Relaxed surfaces of GdB2C2 (P4/mbm)

Miller indices refer to the conventional cell with roughly a = 5.4 Å, c = 3.6 Å. A slab's termination, or an adsorbate's site, needn't be the most stable one. Unless it was free, the lattice is the bulk crystal's, which may come from another functional.

A (001) slab with Gd2 beyond the crystal's formula (12 B, 12 C and 8 Gd atoms, net moment 0.9 μB), relaxed in r2SCAN:
32
Lattice="5.3465 0 0 0 5.3465 0 0 0 26.3599" pbc="T T F"
Gd 0 0 7.758
Gd 2.673 2.673 7.758
B 1.946 0.727 9.497
C 3.543 0.869 9.5
C 0.869 1.804 9.5
B 4.619 1.946 9.497
B 0.727 3.4 9.497
C 4.477 3.543 9.5
C 1.804 4.477 9.5
B 3.4 4.619 9.497
Gd 0 0 11.375
Gd 2.673 2.673 11.375
B 1.942 0.731 13.18
C 3.539 0.866 13.18
C 0.866 1.807 13.18
B 4.615 1.942 13.18
B 0.731 3.405 13.18
C 4.48 3.539 13.18
C 1.807 4.48 13.18
B 3.405 4.615 13.18
Gd 0 0 14.985
Gd 2.673 2.673 14.985
B 1.946 0.727 16.863
C 3.543 0.869 16.86
C 0.869 1.804 16.86
B 4.619 1.946 16.863
B 0.727 3.4 16.863
C 4.477 3.543 16.86
C 1.804 4.477 16.86
B 3.4 4.619 16.863
Gd 0 0 18.602
Gd 2.673 2.673 18.602

A (001) slab with Gd2 beyond the crystal's formula (24 B, 24 C and 14 Gd atoms), relaxed in r2SCAN:
62
Lattice="7.5611 0 0 0 7.5611 0 0 0 26.3599" pbc="T T F"
Gd 3.781 0 7.821
Gd 0 3.781 7.821
Gd 3.781 3.781 7.863
C 1.918 0.644 9.512
B 5.698 0.867 9.472
B 0.867 1.863 9.472
B 2.931 1.87 9.541
C 4.461 1.894 9.519
C 6.917 1.918 9.512
B 5.691 2.931 9.541
C 1.894 3.1 9.519
C 5.667 4.461 9.519
B 1.87 4.63 9.541
C 0.644 5.643 9.512
C 3.1 5.667 9.519
B 4.63 5.691 9.541
B 6.694 5.698 9.472
B 1.863 6.694 9.472
C 5.643 6.917 9.512
Gd 0 0 11.288
Gd 3.781 0 11.368
Gd 0 3.781 11.368
Gd 3.781 3.781 11.397
C 1.886 0.664 13.18
B 5.679 0.854 13.18
B 0.854 1.883 13.18
B 2.922 1.887 13.18
C 4.447 1.889 13.18
C 6.897 1.886 13.18
B 5.674 2.922 13.18
C 1.889 3.114 13.18
C 5.672 4.447 13.18
B 1.887 4.639 13.18
C 0.664 5.675 13.18
C 3.114 5.672 13.18
B 4.639 5.674 13.18
B 6.708 5.679 13.18
B 1.883 6.708 13.18
C 5.675 6.897 13.18
Gd 3.781 0 14.992
Gd 0 3.781 14.992
Gd 3.781 3.781 14.963
Gd 0 0 15.072
C 1.918 0.644 16.848
B 2.931 1.87 16.818
C 4.461 1.894 16.841
C 6.917 1.918 16.848
B 5.691 2.931 16.818
C 1.894 3.1 16.841
C 5.667 4.461 16.841
B 1.87 4.63 16.818
C 0.644 5.643 16.848
C 3.1 5.667 16.841
B 4.63 5.691 16.818
C 5.643 6.917 16.848
B 5.698 0.867 16.888
B 0.867 1.863 16.888
B 6.694 5.698 16.888
B 1.863 6.694 16.888
Gd 3.781 0 18.538
Gd 0 3.781 18.538
Gd 3.781 3.781 18.497

A (001) slab (24 B, 24 C and 12 Gd atoms, net moment 3.1 μB), relaxed in r2SCAN:
60
Lattice="7.5611 0 0 0 7.5611 0 0 0 26.3599" pbc="T T F"
Gd 0 0 7.9
Gd 3.781 0 7.866
B 5.669 2.919 9.438
B 1.892 4.642 9.438
C 1.887 0.699 9.534
B 0.854 1.939 9.523
B 2.923 1.937 9.516
C 4.443 1.862 9.51
C 6.895 1.863 9.512
B 4.638 5.624 9.516
B 6.707 5.622 9.523
C 0.666 5.698 9.512
C 3.118 5.699 9.51
C 5.675 6.862 9.534
B 5.67 0.84 9.55
C 1.89 3.146 9.601
C 5.671 4.415 9.601
B 1.891 6.721 9.55
Gd 0 3.781 11.261
Gd 3.781 3.781 11.258
Gd 0 0 11.374
Gd 3.781 0 11.366
C 1.89 0.668 13.18
B 5.671 0.857 13.18
B 0.854 1.903 13.182
B 2.927 1.903 13.178
C 4.449 1.897 13.178
C 6.893 1.897 13.182
B 5.671 2.937 13.18
C 1.89 3.112 13.18
C 5.671 4.449 13.18
B 1.89 4.624 13.18
C 0.668 5.664 13.182
C 3.112 5.664 13.178
B 4.635 5.658 13.178
B 6.707 5.658 13.182
B 1.89 6.704 13.18
C 5.671 6.893 13.18
Gd 0 0 14.994
Gd 3.781 0 14.986
Gd 0 3.781 15.102
Gd 3.781 3.781 15.099
C 1.894 0.699 16.826
B 5.672 0.84 16.81
B 0.858 1.937 16.844
B 2.926 1.939 16.837
C 4.446 1.863 16.848
C 1.891 3.146 16.759
C 5.67 4.415 16.759
B 4.635 5.622 16.837
B 6.703 5.624 16.844
C 3.115 5.698 16.848
B 1.889 6.721 16.81
C 5.667 6.862 16.826
C 6.898 1.862 16.85
B 5.672 2.919 16.922
B 1.889 4.642 16.922
C 0.663 5.699 16.85
Gd 0 0 18.494
Gd 3.781 0 18.46

A (001) slab with B4C4 beyond the crystal's formula (16 B, 16 C and 6 Gd atoms), relaxed in r2SCAN:
38
Lattice="5.3465 0 0 0 5.3465 0 0 0 26.3599" pbc="T T F"
B 1.94 0.733 7.665
B 4.613 1.94 7.665
B 0.733 3.407 7.665
B 3.407 4.613 7.665
C 3.53 0.856 7.793
C 0.856 1.817 7.793
C 4.49 3.53 7.793
C 1.817 4.49 7.793
Gd 0 0 9.299
Gd 2.673 2.673 9.299
B 1.935 0.738 11.362
C 3.535 0.862 11.382
C 0.862 1.811 11.382
B 4.608 1.935 11.362
B 0.738 3.412 11.362
C 4.484 3.535 11.382
C 1.811 4.484 11.382
B 3.412 4.608 11.362
Gd 0 0 13.18
Gd 2.673 2.673 13.18
B 1.935 0.738 14.998
C 3.535 0.862 14.978
C 0.862 1.811 14.978
B 4.608 1.935 14.998
B 0.738 3.412 14.998
C 4.484 3.535 14.978
C 1.811 4.484 14.978
B 3.412 4.608 14.998
Gd 0 0 17.061
Gd 2.673 2.673 17.061
C 3.53 0.856 18.567
C 0.856 1.817 18.567
C 4.49 3.53 18.567
C 1.817 4.49 18.567
B 1.94 0.733 18.695
B 4.613 1.94 18.695
B 0.733 3.407 18.695
B 3.407 4.613 18.695

A (001) slab with B4C4 beyond the crystal's formula (24 B, 24 C and 10 Gd atoms), relaxed in r2SCAN:
58
Lattice="7.5611 0 0 0 7.5611 0 0 0 26.3599" pbc="T T F"
Gd 0 0 8.067
C 1.867 0.684 9.533
B 2.928 1.915 9.494
C 6.877 1.867 9.533
B 5.646 2.928 9.494
B 1.915 4.634 9.494
B 4.634 5.646 9.494
C 0.684 5.694 9.533
C 5.694 6.877 9.533
B 5.629 0.849 9.551
B 0.849 1.933 9.551
C 4.436 1.889 9.61
C 1.889 3.125 9.61
C 5.672 4.436 9.61
B 6.712 5.629 9.551
C 3.125 5.672 9.61
B 1.933 6.712 9.551
Gd 3.781 3.781 11.238
Gd 3.781 0 11.258
Gd 0 3.781 11.258
Gd 0 0 11.395
C 1.895 0.673 13.181
B 5.655 0.852 13.181
B 0.852 1.906 13.181
B 2.934 1.897 13.181
C 4.45 1.892 13.181
C 6.889 1.895 13.181
B 5.664 2.934 13.181
C 1.892 3.111 13.181
C 5.669 4.45 13.181
B 1.897 4.628 13.181
C 0.673 5.667 13.181
C 3.111 5.669 13.181
B 4.628 5.664 13.181
B 6.709 5.655 13.181
B 1.906 6.709 13.181
C 5.667 6.889 13.181
Gd 0 0 14.967
Gd 3.781 0 15.103
Gd 0 3.781 15.103
Gd 3.781 3.781 15.124
C 1.867 0.684 16.829
B 5.628 0.849 16.811
B 0.849 1.933 16.811
C 4.436 1.889 16.752
C 6.877 1.867 16.829
C 1.889 3.125 16.752
C 5.672 4.436 16.752
B 6.712 5.628 16.811
C 0.684 5.694 16.829
C 3.125 5.672 16.752
B 1.933 6.712 16.811
C 5.694 6.877 16.829
B 2.928 1.915 16.867
B 5.646 2.928 16.867
B 1.915 4.634 16.867
B 4.634 5.646 16.867
Gd 0 0 18.295
